Relaxed structures from a DFT study of a neutral Si atom on P's site in H-covered InP(001)-2×2

They can include metastable forms and reference structures, such as a clean host or a free molecule. Learned potentials proposed many of the starting structures, and made any amorphous part.

A slab (H16In56P63Si), relaxed in r2SCAN+rVV10 with the first 28 atoms held:
136
Lattice="11.7716 0 0 0 11.7716 0 0 0 35" pbc="T T F"
H 0.703 0.703 6
H 6.588 0.703 6
H 2.24 2.24 6
H 8.126 2.24 6
H 5.183 5.183 6
H 11.069 5.183 6
H 0.703 6.588 6
H 6.588 6.588 6
H 2.24 8.126 6
H 8.126 8.126 6
H 5.183 11.069 6
H 11.069 11.069 6
P 1.472 1.472 6.929
P 7.357 1.472 6.929
P 4.414 4.414 6.929
P 10.3 4.414 6.929
P 1.472 7.357 6.929
P 7.357 7.357 6.929
P 4.414 10.3 6.929
P 10.3 10.3 6.929
In 2.943 0 8.4
In 8.829 0 8.4
In 0 2.943 8.4
In 5.886 2.943 8.4
In 2.943 5.886 8.4
In 8.829 5.886 8.4
In 0 8.829 8.4
In 5.886 8.829 8.4
P 4.409 1.506 9.873
P 10.288 1.512 9.872
P 1.505 4.409 9.872
P 7.398 4.402 9.872
P 4.402 7.398 9.873
P 10.295 7.391 9.873
P 1.512 10.288 9.872
P 7.391 10.295 9.872
In 0.032 0.032 11.301
In 5.918 0.032 11.322
In 0.033 5.918 11.322
In 5.918 5.918 11.301
In 3.009 3.01 11.371
In 8.895 3.01 11.39
In 3.009 8.896 11.39
In 8.895 8.895 11.371
P 1.508 1.508 12.78
P 7.394 1.509 12.81
P 4.476 4.476 12.825
P 1.509 7.395 12.81
P 7.394 7.394 12.781
P 10.361 10.361 12.824
P 10.361 4.476 12.854
P 4.475 10.361 12.854
In 8.877 0.046 14.289
In 2.971 0.067 14.288
In 0.065 2.969 14.288
In 5.931 2.99 14.289
In 2.992 5.932 14.289
In 8.857 5.952 14.289
In 0.044 8.876 14.289
In 5.951 8.855 14.288
P 4.44 1.54 15.762
P 10.363 1.503 15.762
P 1.54 4.44 15.758
P 7.389 4.477 15.759
P 4.477 7.389 15.763
P 10.326 7.425 15.762
P 7.426 10.325 15.758
P 1.502 10.363 15.758
In 5.932 0.043 17.178
In 8.878 2.994 17.188
In 0.046 5.928 17.178
In 2.991 8.881 17.187
In 0.046 0.043 17.276
In 2.992 2.996 17.284
In 5.932 5.929 17.275
In 8.876 8.879 17.284
P 7.403 1.517 18.634
P 10.35 4.463 18.641
P 1.517 7.403 18.633
P 4.464 10.349 18.64
P 1.517 1.519 18.765
P 4.464 4.464 18.773
P 7.403 7.402 18.766
P 10.348 10.349 18.771
In 3.042 0.014 20.172
In 8.835 0.097 20.175
In 5.977 2.941 20.175
In 0.001 3.029 20.176
In 8.923 5.892 20.175
In 2.953 5.988 20.174
In 0.083 8.822 20.171
In 5.882 8.911 20.175
P 7.479 4.387 21.637
P 1.448 4.539 21.632
P 1.596 10.271 21.624
P 7.328 10.419 21.632
P 4.537 1.449 21.658
P 10.269 1.598 21.658
P 10.418 7.33 21.658
P 4.389 7.478 21.664
In 0.057 0.037 22.901
In 2.997 3.017 22.922
In 5.942 5.924 22.931
In 8.851 8.871 22.922
In 5.947 0.037 23.294
In 8.862 3.005 23.308
In 0.057 5.919 23.294
In 2.974 8.893 23.296
P 1.522 1.521 24.297
P 4.487 4.447 24.339
P 7.419 7.38 24.337
P 10.345 10.345 24.298
P 7.391 1.522 24.864
P 10.345 4.476 24.865
P 1.52 7.4 24.856
P 4.467 10.347 24.857
In 2.939 0.32 26.016
In 0.11 2.738 26.012
In 3.277 5.885 26.045
In 5.982 8.589 26.045
In 11.547 8.927 26.016
In 9.128 11.756 26.013
In 5.763 3.131 26.121
In 8.735 6.105 26.12
P 2.28 3.703 27.224
P 8.164 9.586 27.224
P 0.757 11.11 27.207
Si 6.611 5.255 27.486
P 10.983 0.884 27.571
P 3.816 2.162 27.592
P 9.704 8.05 27.592
P 5.01 6.856 27.665
H 1.092 10.775 28.541
H 1.93 4.041 28.553
H 7.826 9.936 28.554
H 6.964 4.904 28.895

A slab (H16In56P63Si, net moment 1 μB), relaxed in r2SCAN+rVV10 with the first 28 atoms held:
136
Lattice="11.7716 0 0 0 11.7716 0 0 0 35" pbc="T T F"
H 0.703 0.703 6
H 6.588 0.703 6
H 2.24 2.24 6
H 8.126 2.24 6
H 5.183 5.183 6
H 11.069 5.183 6
H 0.703 6.588 6
H 6.588 6.588 6
H 2.24 8.126 6
H 8.126 8.126 6
H 5.183 11.069 6
H 11.069 11.069 6
P 1.472 1.472 6.929
P 7.357 1.472 6.929
P 4.414 4.414 6.929
P 10.3 4.414 6.929
P 1.472 7.357 6.929
P 7.357 7.357 6.929
P 4.414 10.3 6.929
P 10.3 10.3 6.929
In 2.943 0 8.4
In 8.829 0 8.4
In 0 2.943 8.4
In 5.886 2.943 8.4
In 2.943 5.886 8.4
In 8.829 5.886 8.4
In 0 8.829 8.4
In 5.886 8.829 8.4
P 4.409 1.506 9.872
P 10.288 1.512 9.873
P 1.506 4.409 9.872
P 7.398 4.403 9.872
P 4.403 7.398 9.873
P 10.295 7.391 9.872
P 1.512 10.288 9.872
P 7.391 10.295 9.872
In 0.032 0.032 11.302
In 5.918 0.032 11.322
In 0.032 5.918 11.322
In 5.918 5.918 11.302
In 3.009 3.01 11.371
In 8.895 3.01 11.39
In 3.01 8.895 11.39
In 8.895 8.895 11.371
P 1.508 1.508 12.781
P 7.394 1.508 12.81
P 4.475 4.475 12.825
P 1.508 7.394 12.81
P 7.394 7.394 12.781
P 10.361 10.361 12.825
P 10.362 4.476 12.854
P 4.476 10.362 12.853
In 8.877 0.046 14.289
In 2.972 0.067 14.288
In 0.065 2.969 14.289
In 5.931 2.989 14.289
In 2.99 5.932 14.289
In 8.858 5.952 14.288
In 0.045 8.875 14.289
In 5.951 8.857 14.289
P 4.44 1.539 15.763
P 10.363 1.502 15.762
P 1.539 4.439 15.76
P 7.389 4.476 15.757
P 4.475 7.39 15.759
P 10.326 7.425 15.763
P 7.426 10.326 15.76
P 1.502 10.363 15.757
In 5.933 0.044 17.182
In 8.878 2.994 17.187
In 0.045 5.928 17.182
In 2.991 8.881 17.187
In 0.047 0.043 17.275
In 2.992 2.994 17.285
In 5.931 5.93 17.269
In 8.878 8.88 17.285
P 7.404 1.52 18.637
P 10.346 4.463 18.644
P 1.519 7.403 18.634
P 4.464 10.348 18.641
P 1.518 1.515 18.766
P 4.465 4.466 18.768
P 7.4 7.402 18.761
P 10.352 10.349 18.772
In 3.041 0.009 20.176
In 8.837 0.097 20.173
In 5.976 2.949 20.174
In 0 3.027 20.174
In 8.915 5.893 20.174
In 2.955 5.987 20.174
In 0.089 8.822 20.175
In 5.883 8.908 20.174
P 7.469 4.398 21.649
P 1.45 4.536 21.627
P 1.608 10.259 21.634
P 7.33 10.416 21.627
P 4.537 1.455 21.65
P 10.27 1.596 21.656
P 10.411 7.33 21.65
P 4.393 7.474 21.666
In 0.062 0.032 22.896
In 2.995 3.014 22.922
In 8.853 8.873 22.922
In 5.935 5.93 22.956
In 5.949 0.041 23.279
In 8.86 3.007 23.301
In 0.053 5.917 23.279
In 2.99 8.877 23.315
P 1.522 1.516 24.292
P 10.351 10.345 24.293
P 4.45 4.472 24.358
P 7.395 7.417 24.357
P 7.405 1.508 24.849
P 10.358 4.462 24.85
P 1.499 7.391 24.846
P 4.475 10.367 24.847
In 2.92 0.301 26.023
In 0.1 2.708 26.017
In 11.565 8.946 26.024
In 9.158 11.767 26.018
In 5.678 3.031 26.055
In 3.131 5.811 26.099
In 8.835 6.189 26.055
In 6.056 8.735 26.098
P 2.227 3.641 27.226
P 6.763 5.103 27.24
P 8.225 9.639 27.226
P 0.769 11.097 27.194
Si 5.133 6.733 27.447
P 10.982 0.885 27.569
P 3.824 2.121 27.581
P 9.745 8.042 27.581
H 1.104 10.763 28.528
H 1.89 3.975 28.559
H 7.077 4.79 28.585
H 7.891 9.975 28.559

A slab (H16In56P63Si, net moment 1 μB), relaxed in r2SCAN+rVV10 with the first 28 atoms held:
136
Lattice="11.7716 0 0 0 11.7716 0 0 0 35" pbc="T T F"
H 0.703 0.703 6
H 6.588 0.703 6
H 2.24 2.24 6
H 8.126 2.24 6
H 5.183 5.183 6
H 11.069 5.183 6
H 0.703 6.588 6
H 6.588 6.588 6
H 2.24 8.126 6
H 8.126 8.126 6
H 5.183 11.069 6
H 11.069 11.069 6
P 1.472 1.472 6.929
P 7.357 1.472 6.929
P 4.414 4.414 6.929
P 10.3 4.414 6.929
P 1.472 7.357 6.929
P 7.357 7.357 6.929
P 4.414 10.3 6.929
P 10.3 10.3 6.929
In 2.943 0 8.4
In 8.829 0 8.4
In 0 2.943 8.4
In 5.886 2.943 8.4
In 2.943 5.886 8.4
In 8.829 5.886 8.4
In 0 8.829 8.4
In 5.886 8.829 8.4
P 4.409 1.505 9.872
P 10.288 1.513 9.873
P 1.505 4.41 9.872
P 7.399 4.402 9.872
P 4.403 7.398 9.873
P 10.295 7.391 9.873
P 1.512 10.288 9.872
P 7.391 10.296 9.872
In 0.032 0.032 11.301
In 5.918 0.032 11.323
In 0.033 5.918 11.323
In 5.92 5.918 11.301
In 3.008 3.009 11.37
In 8.895 3.01 11.391
In 3.01 8.896 11.391
In 8.895 8.895 11.37
P 1.507 1.508 12.781
P 7.393 1.509 12.811
P 4.476 4.474 12.821
P 1.509 7.394 12.811
P 7.395 7.394 12.781
P 10.361 10.362 12.823
P 10.361 4.476 12.856
P 4.475 10.362 12.855
In 8.878 0.047 14.288
In 2.97 0.067 14.29
In 0.065 2.969 14.29
In 5.927 2.989 14.29
In 2.996 5.931 14.286
In 8.857 5.954 14.291
In 0.044 8.877 14.288
In 5.951 8.855 14.289
P 4.438 1.538 15.765
P 10.361 1.503 15.762
P 1.547 4.437 15.755
P 7.381 4.482 15.756
P 4.479 7.387 15.762
P 10.327 7.427 15.763
P 7.426 10.326 15.758
P 1.501 10.363 15.76
In 5.93 0.039 17.18
In 8.868 2.996 17.18
In 0.058 5.93 17.171
In 2.991 8.877 17.185
In 0.045 0.045 17.277
In 2.993 2.995 17.29
In 5.932 5.932 17.284
In 8.878 8.883 17.285
P 7.395 1.522 18.631
P 10.35 4.467 18.616
P 1.523 7.401 18.637
P 4.464 10.339 18.64
P 1.516 1.516 18.769
P 4.462 4.467 18.78
P 7.405 7.41 18.772
P 10.348 10.351 18.776
In 3.04 0.002 20.172
In 8.825 0.103 20.169
In 5.971 2.943 20.184
In 11.751 3.028 20.159
In 8.951 5.908 20.16
In 2.952 5.985 20.192
In 0.092 8.825 20.174
In 5.88 8.909 20.19
P 7.522 4.387 21.604
P 1.407 4.542 21.617
P 1.604 10.26 21.637
P 7.317 10.439 21.639
P 4.519 1.448 21.653
P 10.266 1.592 21.652
P 10.429 7.341 21.667
P 4.405 7.458 21.686
In 0.044 0.023 22.896
In 2.95 3.008 22.913
In 5.994 5.879 22.943
In 8.866 8.903 22.909
In 5.935 0.063 23.304
In 8.877 3.017 23.298
In 0.071 5.935 23.318
In 2.982 8.874 23.314
P 1.479 1.517 24.29
Si 4.384 4.511 24.317
P 7.418 7.427 24.311
P 10.331 10.367 24.311
P 7.4 1.554 24.873
P 10.345 4.481 24.873
P 1.518 7.421 24.904
P 4.463 10.358 24.858
In 9.135 0.004 26.044
In 2.887 0.296 26
In 0.11 2.74 26.036
In 8.828 6.239 26.048
In 6.015 8.642 26.04
In 11.552 8.975 26.038
In 5.736 3.135 26.104
In 3.245 5.898 26.158
P 8.159 9.627 27.215
P 0.755 11.125 27.216
P 2.239 3.712 27.266
P 6.676 5.297 27.266
P 3.818 2.165 27.495
P 10.971 0.913 27.585
P 5.121 6.846 27.639
P 9.725 8.076 27.593
H 7.815 9.959 28.547
H 1.101 10.791 28.547
H 1.892 3.905 28.626
H 7.015 4.939 28.594

A slab (H16In56P63Si, net moment 1 μB), relaxed in r2SCAN+rVV10 with the first 28 atoms held:
136
Lattice="11.7716 0 0 0 11.7716 0 0 0 35" pbc="T T F"
H 0.703 0.703 6
H 6.588 0.703 6
H 2.24 2.24 6
H 8.126 2.24 6
H 5.183 5.183 6
H 11.069 5.183 6
H 0.703 6.588 6
H 6.588 6.588 6
H 2.24 8.126 6
H 8.126 8.126 6
H 5.183 11.069 6
H 11.069 11.069 6
P 1.472 1.472 6.929
P 7.357 1.472 6.929
P 4.414 4.414 6.929
P 10.3 4.414 6.929
P 1.472 7.357 6.929
P 7.357 7.357 6.929
P 4.414 10.3 6.929
P 10.3 10.3 6.929
In 2.943 0 8.4
In 8.829 0 8.4
In 0 2.943 8.4
In 5.886 2.943 8.4
In 2.943 5.886 8.4
In 8.829 5.886 8.4
In 0 8.829 8.4
In 5.886 8.829 8.4
P 4.409 1.505 9.873
P 10.288 1.513 9.873
P 1.505 4.41 9.872
P 7.399 4.402 9.872
P 4.402 7.399 9.872
P 10.295 7.391 9.873
P 1.513 10.288 9.872
P 7.391 10.296 9.872
In 0.033 0.032 11.301
In 5.918 0.032 11.323
In 0.032 5.918 11.323
In 5.919 5.919 11.3
In 3.008 3.008 11.37
In 8.896 3.01 11.391
In 3.01 8.896 11.391
In 8.894 8.895 11.37
P 1.508 1.507 12.781
P 7.394 1.51 12.811
P 4.476 4.476 12.82
P 1.509 7.394 12.811
P 7.394 7.394 12.781
P 10.361 10.361 12.822
P 10.361 4.476 12.856
P 4.475 10.361 12.856
In 8.878 0.046 14.287
In 2.97 0.067 14.291
In 0.065 2.969 14.291
In 5.928 2.992 14.287
In 2.994 5.93 14.287
In 8.856 5.953 14.291
In 0.044 8.876 14.287
In 5.951 8.855 14.291
P 4.437 1.544 15.762
P 10.361 1.501 15.763
P 1.545 4.437 15.758
P 7.383 4.48 15.758
P 4.479 7.384 15.763
P 10.327 7.427 15.763
P 7.428 10.327 15.759
P 1.5 10.361 15.759
In 5.934 0.05 17.175
In 8.87 2.994 17.183
In 0.054 5.929 17.174
In 2.99 8.874 17.184
In 0.045 0.042 17.277
In 2.992 2.995 17.293
In 5.931 5.929 17.286
In 8.879 8.882 17.285
P 7.398 1.523 18.638
P 10.349 4.463 18.623
P 1.522 7.397 18.638
P 4.463 10.349 18.624
P 1.514 1.515 18.77
P 4.463 4.463 18.785
P 7.407 7.407 18.77
P 10.349 10.349 18.778
In 8.833 0.104 20.174
In 5.971 2.94 20.195
In 11.755 3.027 20.167
In 8.94 5.897 20.167
In 2.952 5.983 20.195
In 0.09 8.819 20.174
In 5.883 8.925 20.167
In 3.041 11.77 20.167
P 7.5 4.398 21.626
P 1.425 4.525 21.626
P 1.6 10.262 21.634
P 7.325 10.433 21.635
P 4.521 1.431 21.654
P 10.265 1.596 21.667
P 10.429 7.328 21.667
P 4.402 7.493 21.654
In 0.053 0.028 22.904
In 2.975 3 22.936
In 5.949 5.922 22.935
In 8.87 8.895 22.905
In 5.943 0.049 23.304
In 8.85 3.009 23.31
In 0.073 5.915 23.31
In 2.981 8.875 23.304
P 1.501 1.5 24.31
Si 4.46 4.464 24.317
P 7.422 7.422 24.311
P 10.347 10.348 24.309
P 7.396 1.526 24.894
P 10.348 4.462 24.879
P 1.527 7.398 24.893
P 4.462 10.347 24.869
In 2.913 0.301 26.036
In 0.122 2.727 26.042
In 8.802 6.197 26.043
In 6.01 8.621 26.037
In 11.556 8.94 26.027
In 9.14 11.756 26.028
In 5.646 3.057 26.098
In 3.276 5.869 26.099
P 8.175 9.594 27.234
P 0.749 11.102 27.235
P 2.266 3.678 27.296
P 6.657 5.248 27.296
P 10.978 0.881 27.601
P 3.796 2.111 27.646
P 9.719 8.044 27.601
P 5.127 6.813 27.65
H 1.881 3.944 28.633
H 7.04 4.976 28.633
H 7.839 9.937 28.567
H 1.084 10.758 28.567

A slab (H16In56P63Si), relaxed in r2SCAN+rVV10 with the first 28 atoms held:
136
Lattice="11.7716 0 0 0 11.7716 0 0 0 35" pbc="T T F"
H 0.703 0.703 6
H 6.588 0.703 6
H 2.24 2.24 6
H 8.126 2.24 6
H 5.183 5.183 6
H 11.069 5.183 6
H 0.703 6.588 6
H 6.588 6.588 6
H 2.24 8.126 6
H 8.126 8.126 6
H 5.183 11.069 6
H 11.069 11.069 6
P 1.472 1.472 6.929
P 7.357 1.472 6.929
P 4.414 4.414 6.929
P 10.3 4.414 6.929
P 1.472 7.357 6.929
P 7.357 7.357 6.929
P 4.414 10.3 6.929
P 10.3 10.3 6.929
In 2.943 0 8.4
In 8.829 0 8.4
In 0 2.943 8.4
In 5.886 2.943 8.4
In 2.943 5.886 8.4
In 8.829 5.886 8.4
In 0 8.829 8.4
In 5.886 8.829 8.4
P 4.409 1.506 9.873
P 10.289 1.512 9.872
P 1.506 4.409 9.872
P 7.398 4.403 9.872
P 4.403 7.398 9.873
P 10.295 7.391 9.873
P 1.512 10.289 9.872
P 7.391 10.295 9.872
In 0.032 0.032 11.303
In 5.918 0.032 11.321
In 0.032 5.917 11.322
In 5.918 5.918 11.303
In 3.009 3.009 11.372
In 8.895 3.01 11.389
In 3.01 8.896 11.389
In 8.895 8.895 11.372
P 1.508 1.508 12.783
P 7.394 1.508 12.807
P 4.476 4.475 12.826
P 1.509 7.394 12.808
P 7.394 7.394 12.783
P 10.361 10.362 12.826
P 10.361 4.475 12.853
P 4.475 10.361 12.853
In 8.876 0.048 14.289
In 2.972 0.066 14.29
In 0.064 2.969 14.29
In 5.932 2.988 14.289
In 2.991 5.933 14.287
In 8.857 5.951 14.29
In 0.045 8.875 14.288
In 5.95 8.856 14.29
P 4.443 1.537 15.763
P 10.359 1.504 15.763
P 1.539 4.441 15.758
P 7.39 4.474 15.759
P 4.475 7.389 15.762
P 10.327 7.424 15.762
P 7.424 10.328 15.759
P 1.503 10.361 15.758
In 5.933 0.043 17.187
In 8.876 2.994 17.195
In 0.046 5.928 17.181
In 2.991 8.88 17.189
In 0.044 0.041 17.272
In 2.994 2.996 17.279
In 5.931 5.926 17.272
In 8.878 8.883 17.279
P 7.403 1.517 18.644
P 10.351 4.465 18.647
P 1.517 7.403 18.639
P 4.461 10.347 18.647
P 1.518 1.517 18.754
P 4.462 4.463 18.772
P 7.403 7.403 18.754
P 10.349 10.348 18.772
In 3.034 0.017 20.171
In 8.84 0.096 20.183
In 5.969 2.941 20.182
In 0.004 3.02 20.171
In 8.92 5.903 20.171
In 2.953 5.984 20.176
In 0.085 8.824 20.177
In 5.889 8.906 20.171
P 7.487 4.392 21.628
P 1.449 4.53 21.636
P 1.589 10.278 21.636
P 7.322 10.416 21.628
P 4.53 1.438 21.659
P 10.279 1.6 21.658
P 10.416 7.335 21.667
P 4.393 7.474 21.667
In 0.042 0.033 22.927
In 2.995 3.004 22.927
In 5.939 5.904 22.925
In 8.87 8.904 22.927
In 5.99 0.072 23.311
In 8.819 2.965 23.311
In 0.058 5.911 23.289
In 2.98 8.898 23.29
P 1.519 1.518 24.32
P 7.404 7.404 24.317
P 4.463 4.459 24.356
P 10.346 10.349 24.356
P 10.348 4.456 24.858
P 1.519 7.404 24.851
P 4.461 10.352 24.858
Si 7.405 1.519 24.951
In 2.95 0.325 26.036
In 0.088 2.712 26.036
In 3.237 5.888 26.034
In 8.801 6.167 26.029
In 6.009 8.641 26.029
In 11.572 8.921 26.035
In 5.681 3.049 26.092
In 9.129 11.761 26.092
P 2.233 3.731 27.246
P 0.805 11.077 27.246
P 6.601 5.267 27.272
P 8.208 9.541 27.273
P 11.043 0.837 27.635
P 3.767 2.2 27.635
P 5.07 6.819 27.613
P 9.738 7.989 27.612
H 1.871 4.085 28.569
H 6.96 4.965 28.608
H 7.847 9.842 28.609
H 1.168 10.725 28.569

A slab (H16In56P63Si), relaxed in r2SCAN+rVV10 with the first 28 atoms held:
136
Lattice="11.7716 0 0 0 11.7716 0 0 0 35" pbc="T T F"
H 0.703 0.703 6
H 6.588 0.703 6
H 2.24 2.24 6
H 8.126 2.24 6
H 5.183 5.183 6
H 11.069 5.183 6
H 0.703 6.588 6
H 6.588 6.588 6
H 2.24 8.126 6
H 8.126 8.126 6
H 5.183 11.069 6
H 11.069 11.069 6
P 1.472 1.472 6.929
P 7.357 1.472 6.929
P 4.414 4.414 6.929
P 10.3 4.414 6.929
P 1.472 7.357 6.929
P 7.357 7.357 6.929
P 4.414 10.3 6.929
P 10.3 10.3 6.929
In 2.943 0 8.4
In 8.829 0 8.4
In 0 2.943 8.4
In 5.886 2.943 8.4
In 2.943 5.886 8.4
In 8.829 5.886 8.4
In 0 8.829 8.4
In 5.886 8.829 8.4
P 4.409 1.505 9.872
P 10.288 1.512 9.872
P 1.504 4.41 9.873
P 7.398 4.402 9.869
P 4.403 7.397 9.872
P 10.296 7.391 9.872
P 1.512 10.289 9.87
P 7.39 10.296 9.873
In 0.031 0.03 11.301
In 5.917 0.032 11.325
In 0.031 5.917 11.326
In 5.919 5.914 11.301
In 3.008 3.008 11.372
In 8.892 3.009 11.389
In 3.007 8.894 11.388
In 8.893 8.893 11.372
P 1.506 1.506 12.78
P 7.391 1.512 12.811
P 4.479 4.472 12.824
P 1.508 7.395 12.811
P 7.394 7.388 12.781
P 10.361 10.361 12.823
P 10.355 4.476 12.854
P 4.472 10.359 12.853
In 8.877 0.05 14.287
In 2.968 0.064 14.29
In 0.057 2.966 14.286
In 5.93 2.991 14.299
In 2.997 5.933 14.286
In 8.853 5.949 14.299
In 5.946 8.847 14.285
In 0.043 8.876 14.291
P 1.541 4.437 15.742
P 7.424 10.321 15.742
P 4.436 1.535 15.766
P 10.359 1.503 15.766
P 7.385 4.477 15.773
P 4.475 7.386 15.768
P 10.326 7.426 15.766
P 1.5 10.362 15.765
In 5.931 0.027 17.17
In 8.876 2.992 17.206
In 0.058 5.926 17.169
In 2.989 8.878 17.194
In 0.042 0.044 17.282
In 2.979 2.995 17.28
In 5.927 5.93 17.296
In 8.872 8.889 17.279
P 7.391 1.496 18.626
P 10.367 4.471 18.633
P 1.515 7.401 18.644
P 4.461 10.347 18.651
P 1.512 1.519 18.775
P 4.446 4.45 18.771
P 7.412 7.417 18.765
P 10.343 10.351 18.781
In 3.032 0.009 20.18
In 8.836 0.112 20.187
In 5.987 2.942 20.178
In 11.753 3.023 20.187
In 8.916 5.879 20.179
In 2.954 5.983 20.184
In 0.085 8.827 20.179
In 5.882 8.905 20.185
P 1.439 4.534 21.645
P 1.59 10.272 21.648
P 7.328 10.423 21.645
P 4.524 1.438 21.669
P 10.275 1.587 21.692
Si 7.478 4.384 21.65
P 10.425 7.338 21.669
P 4.366 7.496 21.684
In 0.056 0.034 22.925
In 2.984 3.004 22.931
In 5.939 5.922 22.901
In 8.859 8.879 22.931
In 5.948 0.042 23.304
In 8.837 3.026 23.318
In 0.048 5.914 23.304
In 2.967 8.896 23.311
P 1.511 1.525 24.336
P 4.437 4.485 24.345
P 7.377 7.426 24.344
P 10.338 10.351 24.337
P 7.405 1.502 24.907
P 10.36 4.457 24.908
P 1.51 7.404 24.886
P 4.458 10.353 24.886
In 2.924 0.313 26.048
In 5.664 3.058 26.033
In 8.804 6.199 26.033
In 11.55 8.938 26.048
In 0.116 2.737 26.071
In 3.23 5.869 26.072
In 5.994 8.633 26.072
In 9.126 11.747 26.072
P 6.635 5.227 27.247
P 2.28 3.694 27.287
P 8.169 9.583 27.288
P 0.758 11.105 27.25
P 10.985 0.878 27.625
P 3.833 2.15 27.623
P 5.091 6.772 27.625
P 9.712 8.03 27.622
H 1.939 4.004 28.626
H 6.978 4.886 28.578
H 7.859 9.925 28.626
H 1.101 10.763 28.581

A slab (H16In56P63Si), relaxed in r2SCAN+rVV10 with the first 28 atoms held:
136
Lattice="11.7716 0 0 0 11.7716 0 0 0 35" pbc="T T F"
H 0.703 0.703 6
H 6.588 0.703 6
H 2.24 2.24 6
H 8.126 2.24 6
H 5.183 5.183 6
H 11.069 5.183 6
H 0.703 6.588 6
H 6.588 6.588 6
H 2.24 8.126 6
H 8.126 8.126 6
H 5.183 11.069 6
H 11.069 11.069 6
P 1.472 1.472 6.929
P 7.357 1.472 6.929
P 4.414 4.414 6.929
P 10.3 4.414 6.929
P 1.472 7.357 6.929
P 7.357 7.357 6.929
P 4.414 10.3 6.929
P 10.3 10.3 6.929
In 2.943 0 8.4
In 8.829 0 8.4
In 0 2.943 8.4
In 5.886 2.943 8.4
In 2.943 5.886 8.4
In 8.829 5.886 8.4
In 0 8.829 8.4
In 5.886 8.829 8.4
P 4.41 1.505 9.873
P 10.289 1.512 9.871
P 1.505 4.41 9.872
P 7.397 4.403 9.872
P 4.402 7.398 9.869
P 10.296 7.391 9.873
P 1.512 10.288 9.872
P 7.391 10.296 9.872
In 0.031 0.031 11.301
In 5.917 0.03 11.326
In 0.032 5.917 11.325
In 5.915 5.918 11.301
In 3.007 3.008 11.372
In 8.894 3.008 11.388
In 3.009 8.892 11.389
In 8.892 8.893 11.372
P 1.506 1.506 12.78
P 7.395 1.509 12.811
P 4.472 4.479 12.823
P 1.512 7.392 12.811
P 7.388 7.394 12.781
P 10.361 10.361 12.823
P 10.359 4.473 12.853
P 4.475 10.356 12.854
In 8.877 0.045 14.29
In 2.968 0.06 14.287
In 0.062 2.966 14.29
In 5.931 2.995 14.286
In 2.992 5.932 14.299
In 8.848 5.948 14.285
In 0.048 8.875 14.287
In 5.947 8.852 14.298
P 4.438 1.541 15.747
P 10.321 7.423 15.747
P 10.361 1.501 15.769
P 1.536 4.435 15.761
P 7.385 4.477 15.764
P 4.476 7.387 15.777
P 7.427 10.326 15.761
P 1.502 10.36 15.762
In 5.931 0.054 17.169
In 8.874 2.994 17.194
In 0.031 5.926 17.17
In 2.987 8.88 17.206
In 0.046 0.039 17.282
In 2.992 2.983 17.28
In 5.932 5.925 17.296
In 8.885 8.876 17.28
P 7.402 1.515 18.644
P 1.496 7.391 18.625
P 4.472 10.366 18.632
P 10.348 4.46 18.651
P 1.518 1.513 18.775
P 4.45 4.447 18.771
P 7.416 7.412 18.765
P 10.349 10.345 18.781
In 8.84 0.099 20.181
In 5.97 2.941 20.183
In 11.766 3.019 20.182
In 8.918 5.895 20.183
In 2.956 6.001 20.179
In 0.098 8.823 20.184
In 5.865 8.903 20.179
In 3.036 11.767 20.185
P 1.436 4.527 21.639
P 7.335 10.427 21.639
P 4.531 1.442 21.673
P 10.274 1.588 21.683
P 7.501 4.361 21.652
P 10.421 7.331 21.673
Si 4.388 7.475 21.686
P 1.587 10.275 21.66
In 0.057 0.033 22.928
In 2.983 3.007 22.93
In 5.946 5.915 22.895
In 8.856 8.881 22.93
In 5.941 0.022 23.303
In 8.868 2.996 23.316
In 0.068 5.921 23.303
In 2.997 8.867 23.31
P 1.528 1.511 24.337
P 4.491 4.433 24.342
P 7.429 7.372 24.341
P 10.352 10.334 24.338
P 7.402 1.509 24.889
P 10.353 4.461 24.89
P 1.502 7.408 24.903
P 4.455 10.361 24.904
In 0.119 2.729 26.046
In 3.255 5.861 26.023
In 6.002 8.608 26.023
In 9.134 11.745 26.047
In 2.933 0.311 26.074
In 5.668 3.032 26.077
In 8.831 6.196 26.076
In 11.553 8.93 26.075
P 2.283 3.702 27.258
P 6.646 5.217 27.257
P 8.161 9.58 27.258
P 0.755 11.108 27.262
P 10.979 0.884 27.612
P 5.097 6.766 27.601
P 3.817 2.153 27.656
P 9.71 8.046 27.656
H 1.932 4.052 28.585
H 6.97 4.895 28.597
H 7.811 9.931 28.585
H 1.086 10.779 28.599
